Relaxed crystal structures

SnO (P213), relaxed in r2SCAN+rVV10:
{"group": "P2_13", "cell": {"a": 5.209}, "sites": [["Sn", "4a", 1.0069, 1.0069, 1.0069], ["O", "4a", 0.6178, 0.6178, 0.6178]]}

Sn4O3S (R3), relaxed in r2SCAN+rVV10:
{"group": "R3", "cell": {"a": 7.744, "c": 9.439}, "sites": [["Sn", "3a", 0, 0, 0.007], ["Sn", "9b", 0.1133, 0.824, 0.3349], ["O", "9b", 0.7615, 0.0016, 0.1211], ["S", "3a", 0, 0, 0.6174]]}

SnO (R3), relaxed in r2SCAN+rVV10:
{"group": "R3", "cell": {"a": 7.51, "c": 8.922}, "sites": [["Sn", "3a", 0, 0, 0], ["Sn", "9b", 0.1705, 0.8497, 0.3408], ["O", "9b", 0.2318, -0.0209, 0.1224], ["O", "3a", 0, 0, 0.3728]]}

SnO (P31c), relaxed in r2SCAN+rVV10:
{"group": "P31c", "cell": {"a": 7.532, "c": 6.155}, "sites": [["Sn", "2b", "1/3", "2/3", 0], ["Sn", "6c", 0.6527, 0.8069, 0.4643], ["O", "6c", 0.5739, 0.6416, 0.1663], ["O", "2b", "1/3", "2/3", 0.4828]]}

SnO (P-43n), relaxed in r2SCAN+rVV10:
{"group": "P-43n", "cell": {"a": 10.65}, "sites": [["Sn", "8e", 0.1359, 0.1359, 0.1359], ["Sn", "24i", 0.3862, 0.1389, 0.3724], ["O", "24i", 0.3107, 0.0651, 0.2064], ["O", "8e", 0.3141, 0.3141, 0.3141]]}

Sn4O3F2 (R3), relaxed in r2SCAN+rVV10:
{"group": "R3", "cell": {"a": 7.953, "c": 8.685}, "sites": [["Sn", "3a", 0, 0, 0], ["Sn", "9b", 0.1776, 0.8442, 0.3208], ["O", "9b", 0.2409, 0.9703, 0.0987], ["F", "3a", 0, 0, 0.2783], ["F", "3a", 0, 0, 0.5742]]}

SnO (P31c), relaxed in r2SCAN+rVV10:
{"group": "P31c", "cell": {"a": 7.334, "c": 6.06}, "sites": [["Sn", "2b", "1/3", "2/3", 0], ["Sn", "6c", 0.6699, 0.8329, 0.5022], ["O", "6c", 0.6004, 0.702, 0.1782], ["O", "2a", 0, 0, 0.428]]}

SnO (R3), relaxed in r2SCAN+rVV10:
{"group": "R3", "cell": {"a": 7.445, "c": 18.326}, "sites": [["Sn", "3a", 0, 0, 0], ["Sn", "3a", 0, 0, 0.5083], ["Sn", "9b", 0.8181, 0.1379, 0.162], ["Sn", "9b", 0.8261, 0.1677, 0.6713], ["O", "9b", 0.7401, -0.0263, 0.0594], ["O", "9b", 0.7729, 1.0399, 0.5642], ["O", "3a", 0, 0, 0.1697], ["O", "3a", 0, 0, 0.321]]}

Sn3GeO4 (R3), relaxed in r2SCAN+rVV10:
{"group": "R3", "cell": {"a": 7.308, "c": 8.88}, "sites": [["Ge", "3a", 0, 0, 0], ["Sn", "9b", 0.1758, 0.8488, 0.3289], ["O", "9b", 0.216, 0.9781, 0.1062], ["O", "3a", 0, 0, 0.3717]]}

TiSn3O5 (R3), relaxed in r2SCAN+rVV10:
{"group": "R3", "cell": {"a": 7.351, "c": 9.361}, "sites": [["Ti", "3a", 0, 0, 0], ["Sn", "9b", 0.1767, 0.8405, 0.2721], ["O", "9b", 0.2355, 0.9734, 0.0555], ["O", "3a", 0, 0, 0.2769], ["O", "3a", 0, 0, 0.8211]]}

ZnSn7O8 (R3), relaxed in r2SCAN+rVV10:
{"group": "R3", "cell": {"a": 7.495, "c": 18.206}, "sites": [["Zn", "3a", 0, 0, 0.04], ["Sn", "3a", 0, 0, 0.5037], ["Sn", "9b", 0.8107, 0.1356, 0.1604], ["Sn", "9b", 0.8285, 0.1723, 0.6677], ["O", "9b", 0.7339, 0.9791, 0.0562], ["O", "9b", 0.7753, 0.0398, 0.5607], ["O", "3a", 0, 0, 0.1599], ["O", "3a", 0, 0, 0.3136]]}

SnO (P213), relaxed in r2SCAN:
{"group": "P2_13", "cell": {"a": 5.257}, "sites": [["Sn", "4a", 0.0095, 0.0095, 0.0095], ["O", "4a", 0.6192, 0.6192, 0.6192]]}

SnO (Pbca), relaxed in r2SCAN+rVV10:
{"group": "Pbca", "cell": {"a": 11.15, "b": 5.34, "c": 5.109}, "sites": [["Sn", "8c", 0.6347, 0.0205, 0.7533], ["O", "8c", 0.7, 0.1294, 0.1226]]}

SnO (R-3), relaxed in r2SCAN:
{"group": "R-3", "cell": {"a": 10.344, "c": 8.445}, "sites": [["Sn", "18f", 0.4276, 0.1459, 0.0236], ["O", "18f", 0.2484, 0.9495, 0.929]]}

SnO (P31c), relaxed in r2SCAN+rVV10:
{"group": "P31c", "cell": {"a": 7.361, "c": 12.059}, "sites": [["Sn", "2a", 0, 0, 0.002], ["Sn", "2b", "2/3", "1/3", 0.2546], ["Sn", "6c", 0.1769, 0.8409, 0.2472], ["Sn", "6c", 0.0065, 0.5032, 0.5027], ["O", "6c", 0.2569, 0.0111, 0.0931], ["O", "6c", 0.9314, 0.3657, 0.3426], ["O", "2b", "1/3", "2/3", 0.2135], ["O", "2b", "1/3", "2/3", 0.4646]]}
